Crystal record: Tl2Al3P3S3 (Pmm2)

This crystal was modelled from In2Ga3P3S3 (Pmm2; itself a constructed crystal) by replacing Ga by Al, then replacing In by Tl.

Method
We optimised the atoms and lattice with plane-wave r2SCAN in VASP, keeping the symmetry. We then ran the hybrid HSE06 (VASP) on the result. For comparison we relaxed it with PBEsol (VASP).

Computing times, on virtual CPUs of a shared AMD EPYC server
Method | k-points | One run
r2SCAN (VASP) | 8×3×6 | not given
r2SCAN (GPAW) | 8×3×6 | 6.3 min on 8 CPUs
PBEsol (VASP) | 8×3×6 | not given
LAK (VASP) | 8×3×6 | not given
HSE06 (VASP) | 4×2×3 | not given
N12-SX (VASP) | 4×2×3 | not given
One run is the wall time to compute the 11-atom cell from scratch, at fixed geometry with those k-points, plus any analysis of its bands, orbitals and charges, which differs between methods.

Spin-orbit coupling is left out of the properties listed below, though the crystal holds Tl. The formation energy's elemental references include orthorhombic P and the S8 molecule.

Structure
data_Tl2Al3P3S3
_symmetry_space_group_name_H-M 'Pmm2'
_symmetry_Int_Tables_number 25
_cell_length_a 3.936
_cell_length_b 12.091
_cell_length_c 5.511
_cell_angle_alpha 90
_cell_angle_beta 90
_cell_angle_gamma 90
loop_
_atom_site_label
_atom_site_fract_x
_atom_site_fract_y
_atom_site_fract_z
P1 0.5 0 0.7658
P2 0 0.1543 0.2708
S1 0 0.5 0.2599
S2 0.5 0.3266 0.6963
Al1 0 0 0.0094
Al2 0.5 0.1602 0.5137
Tl1 0 0.3324 0.0092

Stability
At 0 K, the machine-learned potential PET-OMat-S finds no imaginary vibration in a supercell of 44 atoms.

Properties
Property | Method and value
Band gap (eV) | r2SCAN gives 0.99, HSE06 gives 1.65, PBEsol gives 0.64
Formation energy (eV/atom) | r2SCAN gives −0.520, PBEsol gives −0.381
Volume per atom (Å³) | r2SCAN gives 23.84, PBEsol gives 23.49
Harmonic-mean electron mass (m_e) | r2SCAN gives 0.237, PBEsol gives 0.193

In r2SCAN the gap is direct; the valence edge is mainly S p.